Relaxed point defects in Ca4Ta2O9 (P-3c1)

Each is one defect in a periodic cell, named by the atoms that it adds and removes. Nearby atoms may have rearranged, and its site needn't be the most stable one. Unless it was free, the lattice is the bulk crystal's, which may come from another functional.

One interstitial Na atom (Ca24NaO54Ta12, charge -1), loosely relaxed in r2SCAN:
91
Lattice="8.4358 4.8704 0 0 9.7409 0 0 0 14.736" pbc="T T T"
Na 0.022 9.73 0.113
Ca 0.042 3.223 0.439
Ca 5.658 3.272 0.44
Ca 2.812 8.116 0.435
O 3.525 3.307 1.279
O 1.138 5.054 1.279
O 3.847 6.251 1.28
O 6.315 8.162 1.286
O 3.95 9.955 1.285
O 6.685 11.108 1.288
O 1.014 1.414 1.443
O 6.741 5.017 1.444
O 0.758 8.176 1.446
Ta 2.837 4.872 2.151
Ta 5.649 9.741 2.157
Ta 0.026 9.742 2.662
Ca 2.862 1.66 2.845
Ca 0.044 6.457 2.843
Ca 5.607 6.498 2.845
O 2.083 3.617 3.662
O 4.303 4.845 3.662
O 2.129 6.153 3.663
O 4.881 8.486 3.66
O 7.121 9.704 3.663
O 4.947 11.036 3.661
O 7.517 6.231 3.879
O 1.675 9.885 3.884
O 7.759 13.113 3.884
Ca 0.035 3.235 4.537
Ca 2.823 8.119 4.536
Ca 5.657 13.002 4.538
Ta 2.839 4.873 5.196
Ta 0.026 9.742 5.227
Ta 5.651 9.742 5.196
O 3.823 3.47 6.043
O 1.133 4.719 6.043
O 3.559 6.426 6.043
O 0.694 1.651 6.144
O 6.698 4.627 6.143
O 1.12 8.339 6.142
O 6.693 8.409 6.077
O 3.974 9.505 6.076
O 6.283 11.311 6.077
Ca 0.003 6.54 6.934
Ca 5.702 6.495 6.937
Ca 2.81 11.322 6.933
Ca 0.059 3.283 7.702
Ca 5.605 3.257 7.701
Ca 2.853 8.075 7.704
O 7.42 6.273 8.601
O 1.762 9.947 8.602
O 7.772 13.008 8.6
O 2.176 3.297 8.681
O 4.535 5.084 8.681
O 1.808 6.232 8.68
O 4.976 8.163 8.697
O 7.357 9.946 8.697
O 4.624 11.115 8.698
Ta 0.026 9.742 9.327
Ta 2.84 4.871 9.53
Ta 5.653 9.741 9.531
Ca 0.025 6.51 10.202
Ca 5.666 6.49 10.202
Ca 2.83 11.354 10.2
O 0.676 1.34 10.892
O 6.983 4.76 10.889
O 0.867 8.512 10.89
O 3.549 3.577 11.071
O 1.366 4.905 11.072
O 3.607 6.131 11.072
O 6.373 8.454 11.073
O 4.178 9.759 11.075
O 6.406 11.008 11.075
Ca 0.022 3.28 11.884
Ca 2.872 8.106 11.884
Ca 5.629 12.967 11.884
Ta 0.032 9.741 12.293
Ta 2.841 4.87 12.592
Ta 5.652 9.741 12.595
O 7.758 6.378 13.323
O 1.688 9.596 13.328
O 7.513 13.243 13.319
O 1.812 3.485 13.43
O 4.556 4.673 13.432
O 2.156 6.453 13.433
O 4.617 8.367 13.442
O 7.358 9.53 13.444
O 4.98 11.323 13.443
Ca 0.026 6.474 14.398
Ca 5.639 6.503 14.398
Ca 2.852 11.371 14.401

One interstitial Na atom (Ca24NaO54Ta12, charge -3), loosely relaxed in r2SCAN:
91
Lattice="8.4358 4.8704 0 0 9.7409 0 0 0 14.736" pbc="T T T"
Na 0.032 9.724 0.003
Ca 0.025 3.206 0.39
Ca 2.806 8.143 0.384
Ca 5.68 13.005 0.39
O 3.543 3.313 1.288
O 1.132 5.039 1.287
O 3.835 6.264 1.29
O 6.318 8.167 1.294
O 3.952 9.951 1.291
O 6.679 11.109 1.294
O 1.019 1.417 1.42
O 6.74 5.023 1.416
O 0.756 8.174 1.421
Ta 2.836 4.873 2.145
Ta 5.649 9.743 2.16
Ta 0.025 9.744 2.612
Ca 2.852 1.66 2.826
Ca 0.046 6.467 2.826
Ca 5.612 6.494 2.828
O 2.089 3.612 3.667
O 4.303 4.854 3.667
O 2.12 6.151 3.668
O 4.891 8.478 3.67
O 7.121 9.72 3.671
O 4.931 11.03 3.671
O 7.546 6.258 3.833
O 1.681 9.85 3.84
O 7.719 13.127 3.836
Ca 0.039 3.248 4.553
Ca 5.641 3.259 4.553
Ca 2.829 8.11 4.55
Ta 2.838 4.874 5.21
Ta 0.024 9.742 5.191
Ta 5.648 9.742 5.208
O 3.823 3.471 6.049
O 1.132 4.721 6.049
O 3.559 6.428 6.048
O 0.714 1.645 6.106
O 6.692 4.651 6.102
O 1.1 8.321 6.1
O 6.683 8.4 6.078
O 3.968 9.516 6.078
O 6.293 11.309 6.078
Ca 5.706 6.494 6.994
Ca 2.806 11.319 6.987
Ca 8.434 11.413 6.988
Ca 0.055 3.198 7.755
Ca 5.679 3.294 7.753
Ca 2.782 8.122 7.753
O 7.389 6.295 8.648
O 1.794 9.965 8.642
O 7.77 12.974 8.644
O 2.198 3.303 8.662
O 4.521 5.099 8.664
O 1.805 6.213 8.664
O 4.932 8.186 8.694
O 7.359 9.898 8.69
O 4.668 11.14 8.693
Ta 2.84 4.871 9.534
Ta 5.654 9.74 9.531
Ta 0.028 9.743 9.555
Ca 0.016 6.494 10.191
Ca 5.658 6.505 10.193
Ca 2.85 11.354 10.189
O 0.778 1.483 10.916
O 6.809 4.772 10.914
O 0.943 8.356 10.911
O 3.562 3.583 11.07
O 1.367 4.89 11.069
O 3.595 6.135 11.072
O 6.372 8.461 11.073
O 4.186 9.756 11.074
O 6.401 11 11.073
Ca 0.009 3.276 11.917
Ca 2.876 8.119 11.917
Ca 5.64 12.953 11.919
Ta 0.03 9.74 12.135
Ta 2.843 4.869 12.581
Ta 5.652 9.738 12.594
O 7.741 6.436 13.332
O 1.755 9.58 13.338
O 7.474 13.192 13.328
O 1.812 3.504 13.447
O 2.172 6.442 13.448
O 4.54 4.661 13.451
O 4.658 8.345 13.451
O 7.355 9.571 13.453
O 4.947 11.298 13.452
Ca 0.029 6.521 14.355
Ca 5.684 6.473 14.358
Ca 2.809 11.35 14.353

One interstitial Na atom (Ca24NaO54Ta12, charge -2, atomic moments summing to 0.8 μB), loosely relaxed in r2SCAN:
91
Lattice="8.4358 4.8704 0 0 9.7409 0 0 0 14.736" pbc="T T T"
Na 0.026 9.74 0.061
Ca 0.04 3.218 0.412
Ca 2.807 8.122 0.412
Ca 5.67 13.013 0.414
O 3.534 3.309 1.283
O 1.139 5.049 1.284
O 3.845 6.257 1.285
O 6.32 8.164 1.29
O 3.951 9.949 1.289
O 6.682 11.108 1.289
O 1.017 1.414 1.431
O 6.742 5.018 1.434
O 0.757 8.175 1.431
Ta 2.84 4.872 2.149
Ta 5.651 9.741 2.157
Ta 0.027 9.74 2.638
Ca 2.858 1.658 2.833
Ca 0.046 6.46 2.834
Ca 5.613 6.495 2.836
O 2.088 3.614 3.666
O 4.305 4.85 3.664
O 2.126 6.151 3.667
O 4.889 8.482 3.666
O 7.123 9.71 3.666
O 4.941 11.032 3.665
O 7.532 6.242 3.86
O 1.68 9.869 3.864
O 7.742 13.117 3.861
Ca 0.039 3.24 4.544
Ca 2.827 8.114 4.542
Ca 5.652 13.001 4.544
Ta 2.839 4.872 5.205
Ta 0.027 9.741 5.21
Ta 5.651 9.741 5.202
O 3.825 3.47 6.048
O 1.133 4.717 6.048
O 3.56 6.427 6.046
O 0.706 1.647 6.126
O 6.695 4.636 6.123
O 1.113 8.328 6.121
O 6.691 8.405 6.078
O 3.973 9.508 6.078
O 6.287 11.31 6.077
Ca 0.001 6.543 6.96
Ca 5.706 6.493 6.963
Ca 2.809 11.319 6.962
Ca 0.058 3.242 7.727
Ca 5.641 3.276 7.725
Ca 2.819 8.095 7.726
O 7.409 6.276 8.624
O 1.771 9.952 8.624
O 7.774 12.997 8.621
O 2.188 3.3 8.672
O 4.526 5.094 8.671
O 1.804 6.221 8.67
O 4.955 8.174 8.694
O 7.356 9.923 8.693
O 4.642 11.127 8.693
Ta 0.027 9.741 9.441
Ta 2.84 4.872 9.533
Ta 5.651 9.741 9.531
Ca 0.019 6.5 10.196
Ca 5.66 6.498 10.198
Ca 2.838 11.356 10.197
O 0.726 1.423 10.9
O 6.882 4.762 10.898
O 0.909 8.424 10.9
O 3.553 3.581 11.072
O 1.365 4.899 11.073
O 3.6 6.134 11.071
O 6.371 8.459 11.073
O 4.181 9.758 11.074
O 6.401 11.006 11.073
Ca 0.014 3.278 11.904
Ca 2.872 8.114 11.903
Ca 5.632 12.961 11.905
Ta 0.027 9.742 12.213
Ta 2.839 4.871 12.588
Ta 5.651 9.741 12.594
O 7.746 6.407 13.323
O 1.715 9.596 13.323
O 7.492 13.224 13.324
O 1.812 3.494 13.442
O 4.545 4.671 13.443
O 2.161 6.449 13.443
O 4.636 8.358 13.448
O 7.355 9.553 13.45
O 4.962 11.311 13.45
Ca 0.022 6.506 14.376
Ca 5.663 6.492 14.377
Ca 2.831 11.354 14.376

One interstitial Na atom (Ca24NaO54Ta12, atomic moments summing to 0.8 μB), loosely relaxed in r2SCAN:
91
Lattice="8.4358 4.8704 0 0 9.7409 0 0 0 14.736" pbc="T T T"
Ca 5.597 3.247 0.365
Ca 0.011 3.27 0.364
Ca 2.825 8.095 0.364
O 3.474 3.286 1.292
O 1.107 5.089 1.291
O 3.852 6.238 1.293
O 6.308 8.156 1.304
O 3.907 9.938 1.303
O 6.652 11.128 1.305
O 0.951 1.368 1.431
O 6.773 5.011 1.429
O 0.708 8.232 1.43
Ta 2.81 4.871 2.146
Ta 5.623 9.742 2.147
Ta 8.434 4.871 2.465
Ca 2.838 1.645 2.862
Ca 0.004 6.46 2.863
Ca 5.59 6.507 2.863
O 2.056 3.606 3.665
O 4.284 4.85 3.665
O 2.093 6.157 3.665
O 4.853 8.484 3.666
O 7.096 9.703 3.665
O 4.918 11.036 3.665
O 7.59 6.094 3.863
O 1.48 9.861 3.862
O 7.798 13.269 3.862
Ca 0.001 3.23 4.53
Ca 5.637 3.257 4.53
Ca 2.795 8.125 4.53
Ta 2.812 4.871 5.202
Ta 5.623 9.741 5.205
Ta -0.001 0 5.419
O 3.841 3.497 6.043
O 1.106 4.665 6.041
O 3.487 6.45 6.041
O 6.656 8.381 6.06
O 3.928 9.526 6.059
O 6.285 11.316 6.059
O 0.681 1.606 6.153
O 6.704 4.657 6.153
O 1.049 8.348 6.153
Ca 5.606 6.531 7.011
Ca 8.411 11.33 7.011
Ca 2.853 11.361 7.013
Ca 0.021 3.241 7.777
Ca 5.618 3.268 7.777
Ca 2.796 8.101 7.775
O 7.367 6.259 8.587
O 1.737 9.973 8.587
O 7.768 12.992 8.585
O 2.166 3.298 8.669
O 4.496 5.099 8.668
O 1.772 6.215 8.668
O 4.927 8.174 8.693
O 7.328 9.922 8.693
O 4.615 11.127 8.693
Ta 0 0 9.416
Ta 2.812 4.871 9.539
Ta 5.623 9.74 9.54
Ca 5.637 6.49 10.208
Ca 2.802 11.355 10.208
Ca 8.431 11.378 10.208
O 0.674 1.432 10.864
O 6.859 4.737 10.862
O 0.901 8.441 10.863
O 3.515 3.577 11.075
O 1.339 4.909 11.075
O 3.58 6.126 11.074
O 6.338 8.458 11.071
O 4.155 9.763 11.073
O 6.377 11.001 11.073
Ca 2.849 8.108 11.884
Ca 8.424 8.156 11.884
Ca 5.596 12.96 11.885
Ta -0.001 0.001 12.162
Ta 2.811 4.871 12.586
Ta 5.623 9.741 12.585
O 7.717 6.408 13.295
O 1.689 9.597 13.294
O 7.464 13.222 13.295
O 1.779 3.495 13.444
O 4.518 4.666 13.446
O 2.136 6.453 13.445
O 4.598 8.369 13.452
O 7.322 9.539 13.453
O 4.949 11.314 13.453
Ca 5.635 6.51 14.323
Ca 2.82 11.345 14.321
Ca 8.414 11.366 14.322
Na 0 0 14.678

One interstitial Na atom (Ca56NaO126Ta28, charge +1), relaxed in r2SCAN:
211
Lattice="2.8119 14.6113 0 -11.2478 9.7409 0 -2.8119 4.8704 14.736" pbc="T T T"
Ca -0.021 3.239 0.355
Ca -8.439 8.117 0.362
Ca -2.795 8.102 0.369
Ca 0.004 12.988 0.362
Ca -8.435 17.862 0.363
Ca -2.807 17.879 0.359
O -2.15 3.281 1.312
O -4.52 5.091 1.314
O -1.766 6.237 1.315
O -4.928 8.198 1.304
O 0.682 8.153 1.313
O -1.722 9.938 1.327
O -7.335 9.951 1.324
O -10.216 11.136 1.327
O 1.021 11.115 1.308
O -4.657 11.219 1.312
O -7.639 13.035 1.31
O -2.136 13.024 1.324
O -4.574 14.709 1.31
O -10.121 14.778 1.301
O 1.099 14.817 1.312
O -7.399 15.988 1.321
O -1.824 15.985 1.304
O -4.932 17.893 1.324
O -7.323 19.68 1.309
O -4.589 20.866 1.311
O -7.757 22.783 1.309
Ta -5.618 9.759 2.145
Ta -8.424 14.597 2.142
Ta -2.83 14.606 2.146
Ta -2.813 4.869 2.16
Ta 0 9.735 2.158
Ta -5.616 19.484 2.157
Ta -8.44 24.359 2.159
Na -5.627 12.987 2.46
Ca -5.628 6.519 2.878
Ca 0.023 6.484 2.878
Ca -8.431 11.351 2.901
Ca -2.802 11.375 2.902
Ca -5.637 16.237 2.898
Ca -0.02 16.219 2.877
Ca -8.435 21.107 2.865
O -0.75 1.274 3.688
O -1.34 4.876 3.685
O -3.554 6.143 3.685
O -6.392 8.531 3.657
O -0.729 8.456 3.684
O -9.783 9.748 3.691
O -4.158 9.745 3.675
O -0.735 11.008 3.69
O -6.297 11.127 3.7
O -9.165 13.34 3.675
O -3.675 13.335 3.699
O -6.898 14.5 3.696
O -1.378 14.551 3.657
O -9.101 15.881 3.652
O -3.548 15.878 3.677
O -6.351 18.211 3.686
O -0.732 18.202 3.685
O -9.779 19.485 3.68
O -4.146 19.494 3.685
O -6.358 20.754 3.679
O -9.168 23.081 3.683
Ca -8.45 8.116 4.498
Ca -2.808 8.115 4.488
Ca -11.251 12.986 4.49
Ca 0.011 12.977 4.501
Ca -8.431 17.872 4.487
Ca -2.813 17.863 4.49
Ca -5.622 12.988 4.894
Ta -2.813 4.869 5.214
Ta -5.623 9.739 5.213
Ta -0.001 9.736 5.214
Ta -8.437 14.612 5.209
Ta -2.807 14.613 5.214
Ta -5.619 19.485 5.213
Ta -8.44 24.357 5.218
O -4.616 8.343 6.034
O -7.338 9.555 6.04
O -1.791 13.22 6.041
O -10.148 14.441 6.034
O -7.735 16.191 6.031
O -2.103 16.183 6.037
O -10.22 18.091 6.047
O -1.778 3.496 6.059
O -2.14 6.452 6.056
O -1.713 9.539 6.054
O -10.566 11.326 6.058
O 1.097 14.414 6.058
O -4.596 18.099 6.057
O -7.33 19.287 6.053
O -1.708 19.273 6.057
O -10.566 21.054 6.062
O -4.937 21.067 6.05
O -7.411 22.979 6.061
O -4.945 11.263 6.167
O -7.456 13.263 6.163
O -4.466 14.434 6.168
Ca -5.625 6.48 7.01
Ca -8.444 11.355 7.042
Ca -2.797 11.36 7.042
Ca -11.266 16.243 7.01
Ca -5.624 16.243 7.04
Ca 0.015 16.242 7.018
Ca -8.433 21.111 7.007
Ca -2.828 8.114 7.723
Ca -11.244 12.997 7.725
Ca 0.002 12.991 7.729
Ca -8.44 17.859 7.698
Ca -2.804 17.853 7.725
Ca -5.618 22.73 7.726
Ca -5.618 12.98 7.922
O -3.842 6.245 8.676
O -6.3 8.156 8.674
O -0.699 8.162 8.661
O -9.535 9.936 8.688
O -3.914 9.931 8.699
O -6.662 11.102 8.706
O -1.033 11.123 8.67
O -9.118 13.028 8.682
O -3.471 13.029 8.708
O -12.357 14.81 8.675
O -6.725 14.822 8.691
O -1.096 14.814 8.679
O -9.463 15.998 8.667
O -3.826 15.997 8.699
O -6.321 17.903 8.678
O -0.682 17.9 8.679
O -9.538 19.67 8.668
O -3.915 19.683 8.658
O -6.648 20.871 8.66
O -9.119 22.781 8.677
O -9.453 25.741 8.681
Ta -2.815 4.869 9.525
Ta -5.621 9.722 9.54
Ta -8.447 14.615 9.514
Ta -2.794 14.62 9.541
Ta -11.252 19.479 9.502
Ta -5.624 19.487 9.502
Ta -8.434 24.356 9.529
Ca -11.261 16.225 10.234
Ca 0.007 16.238 10.243
Ca -8.442 21.118 10.232
Ca -2.81 21.098 10.237
Ca -8.436 11.36 10.26
Ca -2.811 11.364 10.26
Ca -5.61 16.237 10.256
O -9.908 14.594 11.024
O -7.693 15.87 11.029
O -10.535 18.205 11.017
O -4.864 18.223 11.02
O -7.084 19.502 11.019
O -10.531 20.765 11.02
O -4.887 20.762 11.045
O -2.082 6.144 11.053
O -4.892 8.461 11.063
O -7.094 9.733 11.068
O -1.476 9.736 11.051
O -10.512 11.017 11.061
O -4.893 11.018 11.063
O -7.689 13.335 11.054
O -2.069 13.337 11.069
O -4.28 14.605 11.063
O -2.065 15.88 11.064
O -1.473 19.479 11.054
O -7.701 23.08 11.057
O -9.904 24.357 11.057
O -10.514 27.951 11.055
Ca -8.438 17.862 11.688
Ca -2.813 8.114 11.868
Ca -11.253 12.989 11.866
Ca -5.62 12.989 11.893
Ca -2.806 17.852 11.866
Ca -11.239 22.734 11.868
Ca -5.628 22.726 11.871
Ta -11.261 19.491 12.548
Ta -5.607 19.487 12.547
Ta -2.816 4.868 12.581
Ta -5.628 9.74 12.59
Ta -8.435 14.599 12.555
Ta -2.804 14.604 12.591
Ta -8.434 24.359 12.584
O -9.176 16.199 13.325
O -6.625 18.044 13.317
O -9.503 19.329 13.319
O -3.495 6.449 13.432
O -6.653 8.361 13.439
O -3.915 9.54 13.431
O -6.305 11.32 13.441
O -9.464 13.239 13.425
O -3.835 13.23 13.444
O -12.357 14.411 13.432
O -6.742 14.428 13.44
O -1.1 14.407 13.441
O -3.487 16.186 13.434
O -12.254 18.106 13.43
O -1.029 18.103 13.432
O -3.919 19.277 13.425
O -6.31 21.038 13.431
O -11.922 21.058 13.426
O -9.461 22.98 13.434
O -6.726 24.155 13.434
O -9.115 25.935 13.434
Ca -8.438 11.372 14.376
Ca -2.804 11.357 14.376
Ca -11.266 16.225 14.386
Ca -5.601 16.223 14.389
Ca -8.435 21.129 14.383
Ca -2.818 21.101 14.373
Ca -11.247 25.977 14.377
Ca -8.432 17.86 14.7

One interstitial Cl atom (Ca24ClO54Ta12, charge -1), loosely relaxed in r2SCAN:
91
Lattice="8.4358 4.8704 0 0 9.7409 0 0 0 14.736" pbc="T T T"
Ca 5.462 3.533 0.08
Ca 2.798 8.067 0.402
Ca 8.38 8.309 0.402
O 3.327 3.333 1.141
O 7.142 10.222 1.111
O 1.235 5.234 1.198
O 1.02 1.403 1.29
O 6.773 5.088 1.262
O 3.917 6.197 1.277
O 0.656 8.176 1.303
O 6.25 7.893 1.36
O 3.981 9.82 1.39
Ta 2.813 4.872 2.127
Ta 0.009 0.035 2.158
Ta 5.72 9.518 2.167
Cl 5.74 12.115 2.258
Ca 2.858 1.653 2.832
Ca 8.422 11.362 2.813
Ca 5.613 6.346 2.916
O 1.992 3.626 3.612
O 4.249 4.783 3.713
O 7.705 6.15 3.679
O 2.09 6.193 3.66
O 4.991 8.369 3.746
O 1.506 9.779 3.681
O 6.978 9.866 3.779
O 7.767 13.36 3.765
O 4.427 10.927 4.325
Ca 8.374 8.132 4.499
Ca 2.845 8.156 4.513
Ca 5.609 12.943 4.672
Ta 2.782 4.878 5.187
Ta 0.018 9.734 5.217
Ta 5.567 9.736 5.344
O 0.731 1.601 6.019
O 1.061 4.681 6.014
O 3.799 3.548 6.125
O 6.747 4.701 6.1
O 3.446 6.426 6.064
O 6.695 8.311 6.115
O 1.045 8.382 6.094
O 6.31 11.289 6.213
O 3.972 9.276 6.302
Ca 2.884 11.291 6.86
Ca 0.008 6.485 6.999
Ca 5.583 6.529 6.995
Ca 0.017 3.214 7.679
Ca 5.618 3.264 7.775
Ca 2.771 8.076 7.793
O 2.138 3.276 8.625
O 1.724 6.208 8.639
O 4.508 5.087 8.668
O 7.397 6.258 8.68
O 4.913 8.142 8.728
O 1.69 9.946 8.662
O 7.332 9.901 8.695
O 4.599 11.116 8.667
O 7.742 13.034 8.691
Ta 2.789 4.854 9.468
Ta 8.427 4.883 9.512
Ta 5.62 9.727 9.513
Ca 2.801 1.634 10.171
Ca 5.583 6.497 10.24
Ca 8.426 11.365 10.226
O 0.747 1.27 11.042
O 3.533 3.616 10.988
O 1.31 4.847 11
O 6.955 4.898 11.031
O 3.46 6.198 10.972
O 0.72 8.469 11.046
O 6.342 11.037 11.017
O 6.306 8.467 11.052
O 4.131 9.785 11.059
Ca 5.606 3.269 11.762
Ca 8.403 8.111 11.829
Ca 2.8 8.161 11.87
Ta 2.749 4.917 12.502
Ta 8.422 4.891 12.563
Ta 5.6 9.79 12.558
O 4.516 4.828 13.249
O 7.345 9.577 13.285
O 1.781 3.515 13.364
O 2.086 6.48 13.37
O 7.76 6.475 13.397
O 4.584 8.42 13.438
O 1.671 9.527 13.439
O 4.933 11.384 13.414
O 7.355 13.263 13.373
Ca 5.65 6.575 14.345
Ca 8.399 11.406 14.334
Ca 2.743 1.627 14.363

One interstitial Cl atom (Ca24ClO54Ta12, charge +1), loosely relaxed in r2SCAN:
91
Lattice="8.4358 4.8704 0 0 9.7409 0 0 0 14.736" pbc="T T T"
Ca 8.23 8.6 0.32
Ca 2.902 8.156 0.408
Ca 5.639 12.881 0.389
O 1.22 5.115 1.345
O 6.244 8.115 1.343
O 6.784 10.967 1.279
Cl 0.919 1.639 1.365
O 3.571 3.255 1.387
O 3.888 6.247 1.389
O 0.729 8.133 1.402
O 3.936 10.006 1.35
O 6.691 4.909 1.473
Ta 2.899 4.836 2.216
Ta 5.631 9.72 2.19
Ta 8.278 14.304 2.443
Ca 0.068 6.3 2.924
Ca 5.624 6.512 2.963
Ca 2.961 11.34 3.056
O 2.125 3.566 3.744
O 4.85 8.495 3.7
O 7.134 9.597 3.697
O 5.049 11.041 3.697
O 4.333 4.85 3.759
O 2.13 6.112 3.754
O 1.441 9.733 3.761
O 7.729 13.11 3.81
O 7.637 5.993 3.863
Ca 0.055 3.166 4.544
Ca 2.825 8.088 4.566
Ca 5.642 12.984 4.642
Ta 2.845 4.855 5.277
Ta 5.685 9.704 5.252
Ta 0.068 9.762 5.399
O 3.879 3.482 6.133
O 1.127 4.631 6.09
O 3.521 6.433 6.118
O 1.097 8.346 6.129
O 6.685 8.313 6.089
O 3.96 9.55 6.066
O 6.353 11.271 6.106
O 0.756 1.574 6.179
O 6.794 4.635 6.179
Ca 0.06 6.473 7.029
Ca 5.641 6.479 7.089
Ca 2.903 11.362 7.103
Ca 0.056 3.276 7.786
Ca 2.865 8.102 7.797
Ca 5.692 12.981 7.849
O 7.898 13.012 8.61
O 2.171 3.307 8.749
O 1.841 6.245 8.729
O 7.472 6.253 8.66
O 4.996 8.151 8.717
O 1.796 9.93 8.72
O 7.372 9.968 8.676
O 4.619 11.129 8.7
O 4.576 5.067 8.756
Ta 0.036 9.733 9.474
Ta 5.675 9.754 9.521
Ta 2.862 4.881 9.594
Ca 0.018 6.516 10.263
Ca 5.735 6.498 10.334
Ca 2.841 11.358 10.274
O 7.013 4.651 10.855
O 6.434 8.547 11.026
O 6.343 11.087 11.009
O 0.721 1.286 11.05
O 3.527 3.58 11.139
O 1.381 4.944 11.111
O 3.649 6.132 11.128
O 0.821 8.468 11.12
O 4.187 9.739 11.078
Ca 0.056 3.289 11.877
Ca 5.618 3.276 11.9
Ca 2.895 8.111 11.918
Ta 0.04 9.705 12.491
Ta 5.651 9.776 12.545
Ta 2.845 4.899 12.642
O 6.996 6.272 12.653
O 7.411 9.725 13.32
O 4.981 11.338 13.43
O 7.429 13.296 13.446
O 1.766 3.571 13.483
O 4.508 4.601 13.538
O 2.231 6.506 13.5
O 4.699 8.396 13.471
O 1.721 9.564 13.457
O 8.005 6.58 13.728
Ca 2.879 1.71 14.255
Ca 0.112 6.664 14.344
Ca 5.615 6.424 14.484

One interstitial Cl atom (Ca24ClO54Ta12, atomic moments summing to 0.9 μB), loosely relaxed in r2SCAN:
91
Lattice="8.4358 4.8704 0 0 9.7409 0 0 0 14.736" pbc="T T T"
Ca 5.445 3.636 0.019
Ca 0.034 3.302 0.384
Ca 2.766 8.062 0.38
O 6.977 10.372 1.129
O 3.351 3.306 1.162
O 1.158 5.159 1.23
O 3.903 6.186 1.245
O 1.037 1.36 1.297
O 6.781 5.114 1.252
O 0.642 8.138 1.308
O 6.294 8.035 1.414
O 3.911 9.807 1.428
Ta 2.809 4.859 2.108
Cl 5.883 12.088 2.103
Ta 0.005 9.742 2.162
Ta 5.566 9.552 2.343
Ca 2.798 1.653 2.856
Ca 5.622 6.329 2.881
Ca 0.045 6.464 2.868
O 1.973 3.631 3.607
O 2.144 6.184 3.639
O 4.264 4.725 3.654
O 7.704 6.122 3.681
O 1.496 9.757 3.692
O 5.004 8.28 3.792
O 7.02 9.855 3.814
O 7.765 13.331 3.755
O 4.593 10.763 4.024
Ca 2.843 8.147 4.526
Ca 8.371 8.108 4.502
Ca 5.628 12.904 4.599
Ta 2.794 4.852 5.171
Ta 0.014 9.724 5.223
Ta 5.593 9.718 5.385
O 0.697 1.588 6.04
O 1.079 4.68 6.007
O 3.48 6.403 6.04
O 3.799 3.478 6.057
O 6.731 4.656 6.073
O 6.681 8.307 6.127
O 1.046 8.366 6.091
O 6.271 11.296 6.199
O 3.931 9.394 6.255
Ca 0.006 6.491 7.002
Ca 5.604 6.482 7.003
Ca 2.809 11.328 6.988
Ca 8.433 8.107 7.712
Ca 5.607 3.254 7.757
Ca 2.786 8.087 7.782
O 2.128 3.278 8.63
O 4.504 5.087 8.648
O 1.725 6.215 8.618
O 7.392 6.262 8.674
O 4.921 8.167 8.721
O 1.696 9.947 8.684
O 7.32 9.92 8.7
O 4.601 11.135 8.709
O 7.734 13.042 8.687
Ta 2.79 4.868 9.46
Ta 8.417 4.886 9.515
Ta 5.617 9.74 9.543
Ca 2.79 1.65 10.216
Ca 0.006 6.508 10.22
Ca 5.576 6.504 10.242
O 3.437 6.221 10.941
O 0.729 1.29 11.049
O 3.543 3.64 10.98
O 1.306 4.846 10.999
O 6.956 4.912 11.026
O 0.719 8.485 11.048
O 6.291 8.467 11.091
O 4.141 9.816 11.089
O 6.385 11.023 11.061
Ca 5.619 3.274 11.732
Ca 8.398 8.126 11.846
Ca 2.801 8.178 11.863
Ta 2.75 4.928 12.487
Ta 8.425 4.907 12.564
Ta 5.609 9.804 12.589
O 4.533 4.915 13.202
O 1.822 3.506 13.37
O 2.069 6.483 13.362
O 7.768 6.487 13.422
O 1.668 9.534 13.442
O 7.329 9.534 13.389
O 4.96 11.416 13.426
O 7.352 13.278 13.367
O 4.547 8.469 13.469
Ca 8.398 11.422 14.306
Ca 5.66 6.674 14.354
Ca 2.806 11.331 14.369

One interstitial Li atom (Ca24LiO54Ta12, charge -1), loosely relaxed in r2SCAN:
91
Lattice="8.4358 4.8704 0 0 9.7409 0 0 0 14.736" pbc="T T T"
Ca 0.003 3.249 0.336
Ca 5.62 3.251 0.336
Ca 2.809 8.114 0.336
O 0.982 1.318 1.32
O 3.475 3.285 1.291
O 1.105 5.088 1.29
O 6.803 5.062 1.319
O 3.852 6.241 1.292
O 0.651 8.229 1.322
O 6.317 8.163 1.316
O 3.91 9.928 1.315
O 6.642 11.131 1.316
Ta 2.81 4.871 2.134
Ta 5.623 9.741 2.153
Ta 0 -0.001 2.349
Ca 2.829 1.64 2.846
Ca 0.004 6.47 2.848
Ca 5.601 6.501 2.847
O 2.054 3.604 3.656
O 4.288 4.848 3.657
O 2.093 6.161 3.657
O 4.877 8.469 3.679
O 7.098 9.73 3.679
O 4.895 11.024 3.679
O 7.635 6.12 3.779
O 1.482 9.811 3.778
O 7.754 13.293 3.779
Ca -0.001 3.244 4.532
Ca 2.809 8.12 4.53
Ca 5.627 12.988 4.532
Ta 2.813 4.871 5.201
Ta 5.624 9.74 5.217
Ta 0 0.001 5.343
O 3.835 3.494 6.039
O 1.108 4.672 6.037
O 3.493 6.446 6.037
O 0.694 1.592 6.101
O 6.71 4.675 6.101
O 1.032 8.344 6.1
O 6.654 8.374 6.064
O 3.925 9.531 6.062
O 6.292 11.317 6.062
Ca 5.615 6.527 7.041
Ca 8.411 11.34 7.041
Ca 2.846 11.355 7.043
Ca 0.016 3.192 7.798
Ca 5.664 3.287 7.798
Ca 2.756 8.13 7.795
O 7.353 6.271 8.63
O 1.755 9.979 8.628
O 7.767 12.973 8.625
O 2.171 3.301 8.658
O 4.492 5.101 8.658
O 1.772 6.21 8.658
O 4.9 8.19 8.698
O 7.326 9.889 8.698
O 4.644 11.141 8.698
Ta 2.812 4.871 9.536
Ta 0 0 9.577
Ta 5.623 9.739 9.552
Ca 5.623 6.497 10.203
Ca 2.816 11.363 10.202
Ca 8.43 11.362 10.201
O 0.741 1.473 10.928
O 6.79 4.771 10.923
O 0.901 8.362 10.929
O 3.54 3.59 11.065
O 1.337 4.88 11.064
O 3.556 6.142 11.064
O 6.333 8.454 11.088
O 4.153 9.768 11.089
O 6.381 10.999 11.088
Ca 2.842 8.118 11.914
Ca 8.419 8.146 11.915
Ca 5.607 12.96 11.917
Ta 8.434 4.872 12.162
Ta 2.81 4.871 12.577
Ta 5.622 9.741 12.601
O 1.787 3.502 13.446
O 4.508 4.671 13.447
O 2.136 6.443 13.446
O 7.786 6.421 13.417
O 1.664 9.531 13.414
O 7.416 13.279 13.418
O 4.616 8.356 13.465
O 7.323 9.562 13.466
O 4.928 11.305 13.466
Ca 5.674 6.483 14.316
Ca 2.774 11.325 14.314
Ca 8.417 11.416 14.316
Li 8.428 4.878 14.57
